Relaxed structures: P63/mmc AlTi4N3(0001) on Pm-3m SmRh(110)

12 cells of AlTi4N3(0001) on 5 of SmRh(110), with [1-210] along [1-1-2]; the film is strained by −3.0% and −4.9% in the plane and +2.6% along its normal. The learned potential PET-MAD placed the film on the substrate, for up to three pairs of terminations. DFT then relaxed up to 6 Å on each side of the interface, with the rest of the substrate held and the rest of the film rigid, and the same atoms of each slab alone.

The interface (12 Al, 36 N, 25 Rh, 25 Sm and 48 Ti atoms), relaxed in r2SCAN+rVV10:
146
Lattice="-6.9363 4.9047 0 -3.4682 -9.8095 0 0 0 35.84" pbc="T T F"
Sm -10.402 -4.905 7.086
Sm -6.934 -4.905 7.086
Sm -3.466 -4.905 7.086
Sm -6.934 0 7.086
Sm -3.466 0 7.086
Rh -5.199 -7.365 7.323
Rh -8.667 -2.46 7.323
Rh -5.199 -2.46 7.323
Rh -1.731 -2.46 7.323
Rh -5.199 2.445 7.323
Rh -8.67 -4.907 9.4
Rh -5.202 -4.907 9.4
Rh -8.67 -0.002 9.4
Rh -5.202 -0.002 9.4
Rh -1.734 -0.002 9.4
Sm -6.932 -7.358 9.486
Sm -3.464 -7.358 9.486
Sm -6.932 -2.454 9.486
Sm -3.464 -2.454 9.486
Sm -6.932 2.451 9.486
Rh -5.202 -7.357 11.831
Sm -6.936 -4.905 11.831
Sm -3.468 -4.905 11.831
Rh -8.67 -2.452 11.831
Rh -5.202 -2.452 11.831
Rh -1.734 -2.452 11.831
Sm -6.936 0 11.831
Sm -3.468 0 11.831
Sm 0 0 11.831
Rh -5.202 2.452 11.831
Sm -6.926 -7.313 14.213
Rh -8.684 -4.92 14.228
Rh -5.205 -4.904 14.156
Rh -8.664 -0.02 14.157
Rh -5.194 0.014 14.184
Rh -1.734 0.001 14.166
Sm -6.943 2.414 14.244
Sm -3.458 -7.375 14.278
Sm -6.925 -2.499 14.269
Sm -3.462 -2.41 14.324
Sm -6.968 -5.017 16.608
Sm -3.446 -4.92 16.557
Sm -6.909 -0.105 16.552
Sm -0.044 -0.085 16.558
Sm -3.467 0.26 16.563
Rh -4.841 -7.365 17.045
Rh -1.904 -2.482 17.003
Rh -8.753 -2.35 17.041
Rh -4.825 -2.474 17.068
Rh -5.635 2.374 17.159
Ti -6.277 -7.641 19.18
Ti -5.691 -1.929 19.242
Ti -7.704 2.564 19.212
Ti -3.669 -6.444 19.271
Ti -8.578 -6.022 19.293
Ti -3.378 -3.559 19.298
Ti -8.274 -3.19 19.259
Ti -3.088 -0.746 19.314
Ti -8.05 -0.312 19.33
Ti -5.4 0.935 19.279
Ti -3.987 -9.274 19.36
Ti -5.963 -4.793 19.352
N -7.049 1.051 20.448
N -2.989 -7.935 20.459
N -5.311 -6.318 20.456
N -2.722 -5.078 20.487
N -7.611 -4.675 20.507
N -5.021 -3.432 20.479
N -2.405 -2.225 20.466
N -7.344 -1.811 20.46
N -4.736 -0.592 20.469
N -2.159 0.652 20.455
N -4.447 2.278 20.468
N -6.757 3.92 20.465
Ti -4.654 -7.815 21.699
Ti -6.945 -6.188 21.703
Ti -4.339 -4.956 21.717
Ti -9.265 -4.543 21.71
Ti -1.752 -3.719 21.705
Ti -6.664 -3.306 21.705
Ti -4.063 -2.095 21.703
Ti -8.985 -1.689 21.696
Ti -1.461 -0.868 21.709
Ti -6.377 -0.458 21.699
Ti -3.763 0.769 21.701
Ti -6.104 2.41 21.68
N -3.968 -9.315 22.991
N -6.285 -7.682 22.995
N -3.681 -6.458 22.993
N -8.594 -6.051 22.988
N -5.994 -4.817 22.99
N -3.39 -3.592 22.996
N -8.305 -3.184 22.991
N -5.703 -1.954 22.991
N -3.103 -0.731 22.992
N -8.015 -0.325 22.989
N -5.417 0.908 22.983
N -7.727 2.537 22.993
Ti -3.009 -7.956 24.263
Ti -5.321 -6.321 24.263
Ti -2.72 -5.095 24.263
Ti -7.633 -4.686 24.263
Ti -5.032 -3.46 24.263
Ti -2.431 -2.234 24.263
Ti -7.344 -1.825 24.263
Ti -4.743 -0.599 24.263
Ti -2.142 0.627 24.263
Ti -7.055 1.036 24.263
Ti -4.454 2.262 24.263
Ti -6.766 3.897 24.263
N -4.648 -7.827 25.495
N -6.96 -6.192 25.495
N -4.359 -4.965 25.495
N -9.272 -4.557 25.495
N -1.758 -3.739 25.495
N -6.671 -3.33 25.495
N -4.07 -2.104 25.495
N -8.983 -1.696 25.495
N -1.469 -0.878 25.495
N -6.382 -0.47 25.495
N -3.781 0.757 25.495
N -6.093 2.392 25.495
Ti -3.977 -9.333 26.691
Ti -6.289 -7.698 26.691
Ti -3.688 -6.472 26.691
Ti -8.601 -6.063 26.691
Ti -6 -4.837 26.691
Ti -3.399 -3.611 26.691
Ti -8.312 -3.202 26.691
Ti -5.711 -1.976 26.691
Ti -3.11 -0.75 26.691
Ti -8.023 -0.341 26.691
Ti -5.422 0.885 26.691
Ti -7.734 2.52 26.691
Al -3.02 -7.987 28.946
Al -5.332 -6.353 28.946
Al -2.731 -5.126 28.946
Al -7.644 -4.718 28.946
Al -5.043 -3.491 28.946
Al -2.442 -2.265 28.946
Al -7.355 -1.856 28.946
Al -4.754 -0.63 28.946
Al -2.153 0.596 28.946
Al -7.066 1.005 28.946
Al -4.465 2.231 28.946
Al -6.777 3.866 28.946

The strained slab of P63/mmc AlTi4N3(0001) alone (12 Al, 36 N and 48 Ti atoms), relaxed in r2SCAN+rVV10:
96
Lattice="-6.9363 4.9047 0 -3.4682 -9.8095 0 0 0 23.04" pbc="T T F"
Ti -3.961 -9.307 6.719
Ti -6.273 -7.672 6.719
Ti -3.672 -6.446 6.719
Ti -8.585 -6.037 6.719
Ti -5.984 -4.811 6.719
Ti -3.383 -3.584 6.719
Ti -8.296 -3.176 6.719
Ti -5.695 -1.95 6.719
Ti -3.094 -0.723 6.719
Ti -8.007 -0.315 6.719
Ti -5.406 0.912 6.719
Ti -7.718 2.546 6.719
N -2.996 -7.946 7.881
N -5.308 -6.312 7.881
N -2.707 -5.085 7.881
N -7.62 -4.677 7.881
N -5.019 -3.45 7.881
N -2.418 -2.224 7.881
N -7.331 -1.815 7.881
N -4.73 -0.589 7.881
N -2.129 0.637 7.881
N -7.042 1.046 7.881
N -4.441 2.272 7.881
N -6.753 3.907 7.881
Ti -4.635 -7.817 9.113
Ti -6.947 -6.182 9.113
Ti -4.346 -4.955 9.113
Ti -9.259 -4.547 9.113
Ti -1.745 -3.729 9.113
Ti -6.658 -3.321 9.113
Ti -4.057 -2.094 9.113
Ti -8.97 -1.686 9.113
Ti -1.456 -0.868 9.113
Ti -6.369 -0.459 9.113
Ti -3.768 0.767 9.113
Ti -6.08 2.402 9.113
N -3.965 -9.322 10.407
N -6.277 -7.687 10.407
N -3.676 -6.461 10.407
N -8.589 -6.052 10.407
N -5.988 -4.826 10.407
N -3.387 -3.599 10.407
N -8.3 -3.191 10.407
N -5.699 -1.965 10.407
N -3.098 -0.738 10.407
N -8.011 -0.33 10.407
N -5.41 0.897 10.407
N -7.722 2.531 10.407
Ti -3.002 -7.963 11.679
Ti -5.314 -6.328 11.679
Ti -2.713 -5.102 11.679
Ti -7.626 -4.693 11.679
Ti -5.025 -3.467 11.679
Ti -2.424 -2.241 11.679
Ti -7.337 -1.832 11.679
Ti -4.736 -0.606 11.679
Ti -2.135 0.62 11.679
Ti -7.048 1.029 11.679
Ti -4.447 2.255 11.679
Ti -6.759 3.89 11.679
N -4.641 -7.834 12.911
N -6.953 -6.199 12.911
N -4.352 -4.973 12.911
N -9.265 -4.564 12.911
N -1.751 -3.747 12.911
N -6.664 -3.338 12.911
N -4.063 -2.112 12.911
N -8.976 -1.703 12.911
N -1.462 -0.886 12.911
N -6.375 -0.477 12.911
N -3.774 0.749 12.911
N -6.086 2.384 12.911
Ti -3.97 -9.34 14.107
Ti -6.283 -7.705 14.107
Ti -3.681 -6.479 14.107
Ti -8.595 -6.071 14.107
Ti -5.993 -4.844 14.107
Ti -3.392 -3.618 14.107
Ti -8.306 -3.21 14.107
Ti -5.704 -1.983 14.107
Ti -3.103 -0.757 14.107
Ti -8.017 -0.348 14.107
Ti -5.415 0.878 14.107
Ti -7.728 2.513 14.107
Al -3.013 -7.995 16.362
Al -5.326 -6.36 16.362
Al -2.724 -5.134 16.362
Al -7.638 -4.725 16.362
Al -5.037 -3.499 16.362
Al -2.435 -2.272 16.362
Al -7.349 -1.864 16.362
Al -4.748 -0.638 16.362
Al -2.146 0.589 16.362
Al -7.06 0.997 16.362
Al -4.458 2.224 16.362
Al -6.771 3.858 16.362

The interface (12 Al, 36 N, 25 Rh, 25 Sm and 48 Ti atoms), relaxed in r2SCAN+rVV10:
146
Lattice="-6.9363 4.9047 0 -3.4682 -9.8095 0 0 0 35.84" pbc="T T F"
Sm -10.402 -4.905 7.132
Sm -6.934 -4.905 7.132
Sm -3.466 -4.905 7.132
Sm -6.934 0 7.132
Sm -3.466 0 7.132
Rh -5.199 -7.365 7.369
Rh -8.667 -2.46 7.369
Rh -5.199 -2.46 7.369
Rh -1.731 -2.46 7.369
Rh -5.199 2.445 7.369
Rh -8.67 -4.907 9.446
Rh -5.202 -4.907 9.446
Rh -8.67 -0.002 9.446
Rh -5.202 -0.002 9.446
Rh -1.734 -0.002 9.446
Sm -6.932 -7.358 9.532
Sm -3.464 -7.358 9.532
Sm -6.932 -2.454 9.532
Sm -3.464 -2.454 9.532
Sm -6.932 2.451 9.532
Rh -5.202 -7.357 11.877
Sm -6.936 -4.905 11.877
Sm -3.468 -4.905 11.877
Rh -8.67 -2.452 11.877
Rh -5.202 -2.452 11.877
Rh -1.734 -2.452 11.877
Sm -6.936 0 11.877
Sm -3.468 0 11.877
Sm 0 0 11.877
Rh -5.202 2.452 11.877
Sm -3.493 -7.367 14.34
Rh -8.727 -4.9 14.262
Rh -5.215 -4.9 14.267
Sm -6.988 -2.455 14.302
Sm -3.444 -2.464 14.277
Rh -8.663 0.006 14.257
Rh -5.22 -0.005 14.263
Rh -1.701 0.007 14.262
Sm -3.489 2.452 14.345
Sm -6.936 2.481 14.393
Sm -3.498 -4.961 16.643
Rh -5.164 -2.498 16.64
Sm -3.452 -0.055 16.644
Sm -3.51 -9.725 16.741
Sm -6.976 -4.892 16.657
Sm -6.899 0.006 16.665
Rh -5.309 -7.197 17.117
Rh -2.056 -2.55 17.246
Rh -8.297 -2.367 17.344
Rh -5.139 2.166 17.329
Al -3.204 -7.085 19.089
Al -5.127 -2.474 19.113
Al -7.107 2.169 19.075
Al -5.37 -5.421 19.323
Al -2.256 1.573 19.3
Al -7.967 -6.5 19.372
Al -2.681 -3.947 19.365
Al -7.787 -3.699 19.396
Al -2.462 -1.24 19.365
Al -7.61 -0.969 19.417
Al -4.954 0.456 19.35
Al -10.292 -4.934 19.622
Ti -4.046 -8.307 21.626
Ti -6.347 -6.693 21.615
Ti -3.727 -5.464 21.55
Ti -6.061 -3.826 21.568
Ti -3.475 -2.595 21.601
Ti -0.868 -1.395 21.642
Ti -5.781 -0.977 21.574
Ti -3.181 0.265 21.581
Ti -8.066 0.678 21.597
Ti -5.494 1.914 21.626
Ti -8.658 -5.056 21.688
Ti -8.395 -2.209 21.652
N -4.706 -6.801 22.79
N -2.107 -5.582 22.79
N -7.005 -5.181 22.802
N -4.422 -3.967 22.767
N -9.348 -3.554 22.825
N -1.836 -2.742 22.795
N -6.735 -2.326 22.782
N -4.14 -1.09 22.777
N -1.539 0.13 22.799
N -6.439 0.53 22.786
N -3.849 1.761 22.788
N -6.161 3.4 22.823
Ti -5.678 -8.176 24.028
Ti -3.076 -6.947 24.034
Ti -7.982 -6.544 24.04
Ti -5.379 -5.309 24.016
Ti -10.3 -4.907 24.043
Ti -2.783 -4.089 24.017
Ti -7.687 -3.677 24.036
Ti -5.098 -2.452 24.014
Ti -2.503 -1.229 24.027
Ti -7.402 -0.816 24.022
Ti -4.804 0.405 24.016
Ti -7.12 2.04 24.034
N -4.032 -8.307 25.31
N -6.344 -6.672 25.31
N -3.743 -5.446 25.31
N -8.656 -5.037 25.31
N -6.055 -3.811 25.31
N -3.454 -2.585 25.31
N -8.367 -2.176 25.31
N -0.853 -1.359 25.31
N -5.766 -0.95 25.31
N -3.165 0.276 25.31
N -8.078 0.685 25.31
N -5.477 1.911 25.31
Ti -4.705 -6.802 26.591
Ti -2.104 -5.575 26.591
Ti -7.017 -5.167 26.591
Ti -4.416 -3.941 26.591
Ti -9.329 -3.532 26.591
Ti -1.815 -2.714 26.591
Ti -6.728 -2.306 26.591
Ti -4.127 -1.079 26.591
Ti -1.526 0.147 26.591
Ti -6.439 0.555 26.591
Ti -3.838 1.782 26.591
Ti -6.15 3.417 26.591
N -5.666 -8.16 27.848
N -3.065 -6.934 27.848
N -7.978 -6.525 27.848
N -5.377 -5.298 27.848
N -10.29 -4.89 27.848
N -2.776 -4.072 27.848
N -7.689 -3.664 27.848
N -5.088 -2.438 27.848
N -2.487 -1.211 27.848
N -7.4 -0.803 27.848
N -4.799 0.424 27.848
N -7.111 2.059 27.848
Ti -4.028 -8.294 29.026
Ti -6.34 -6.659 29.026
Ti -3.739 -5.433 29.026
Ti -8.652 -5.024 29.026
Ti -6.051 -3.798 29.026
Ti -3.45 -2.572 29.026
Ti -8.364 -2.163 29.026
Ti -0.849 -1.346 29.026
Ti -5.762 -0.937 29.026
Ti -3.161 0.289 29.026
Ti -8.074 0.698 29.026
Ti -5.473 1.924 29.026

The strained slab of P63/mmc AlTi4N3(0001) alone (12 Al, 36 N and 48 Ti atoms), relaxed in r2SCAN+rVV10:
96
Lattice="-6.9363 4.9047 0 -3.4682 -9.8095 0 0 0 23.04" pbc="T T F"
Al -5.722 -8.196 6.678
Al -3.12 -6.97 6.678
Al -8.034 -6.561 6.678
Al -5.432 -5.335 6.678
Al -10.345 -4.926 6.678
Al -2.831 -4.109 6.678
Al -7.745 -3.7 6.678
Al -5.144 -2.474 6.678
Al -2.542 -1.248 6.678
Al -7.456 -0.839 6.678
Al -4.854 0.387 6.678
Al -7.167 2.022 6.678
Ti -4.079 -8.324 8.944
Ti -6.391 -6.69 8.944
Ti -3.789 -5.463 8.944
Ti -8.703 -5.055 8.944
Ti -6.102 -3.828 8.944
Ti -3.501 -2.602 8.944
Ti -8.414 -2.193 8.944
Ti -0.899 -1.376 8.944
Ti -5.812 -0.967 8.944
Ti -3.211 0.259 8.944
Ti -8.125 0.668 8.944
Ti -5.524 1.894 8.944
N -4.748 -6.817 10.141
N -2.146 -5.591 10.141
N -7.06 -5.182 10.141
N -4.458 -3.956 10.141
N -9.372 -3.547 10.141
N -1.857 -2.73 10.141
N -6.771 -2.321 10.141
N -4.17 -1.095 10.141
N -1.568 0.131 10.141
N -6.481 0.54 10.141
N -3.881 1.766 10.141
N -6.193 3.401 10.141
Ti -5.705 -8.172 11.37
Ti -3.104 -6.945 11.37
Ti -8.018 -6.536 11.37
Ti -5.416 -5.31 11.37
Ti -10.329 -4.902 11.37
Ti -2.815 -4.084 11.37
Ti -7.728 -3.676 11.37
Ti -5.127 -2.449 11.37
Ti -2.526 -1.223 11.37
Ti -7.439 -0.814 11.37
Ti -4.838 0.412 11.37
Ti -7.15 2.047 11.37
N -4.067 -8.303 12.646
N -6.379 -6.668 12.646
N -3.778 -5.442 12.646
N -8.691 -5.033 12.646
N -6.09 -3.807 12.646
N -3.489 -2.581 12.646
N -8.402 -2.172 12.646
N -0.888 -1.355 12.646
N -5.801 -0.946 12.646
N -3.2 0.28 12.646
N -8.113 0.689 12.646
N -5.512 1.915 12.646
Ti -4.74 -6.798 13.927
Ti -2.139 -5.571 13.927
Ti -7.052 -5.163 13.927
Ti -4.451 -3.936 13.927
Ti -9.364 -3.528 13.927
Ti -1.85 -2.71 13.927
Ti -6.763 -2.301 13.927
Ti -4.162 -1.075 13.927
Ti -1.561 0.151 13.927
Ti -6.474 0.56 13.927
Ti -3.873 1.786 13.927
Ti -6.185 3.421 13.927
N -5.701 -8.155 15.184
N -3.1 -6.929 15.184
N -8.013 -6.521 15.184
N -5.412 -5.294 15.184
N -10.325 -4.886 15.184
N -2.811 -4.068 15.184
N -7.724 -3.659 15.184
N -5.123 -2.433 15.184
N -2.522 -1.207 15.184
N -7.435 -0.798 15.184
N -4.834 0.428 15.184
N -7.146 2.063 15.184
Ti -4.063 -8.29 16.362
Ti -6.376 -6.655 16.362
Ti -3.774 -5.429 16.362
Ti -8.688 -5.02 16.362
Ti -6.086 -3.794 16.362
Ti -3.485 -2.568 16.362
Ti -8.399 -2.159 16.362
Ti -0.884 -1.342 16.362
Ti -5.797 -0.933 16.362
Ti -3.196 0.293 16.362
Ti -8.11 0.702 16.362
Ti -5.508 1.928 16.362
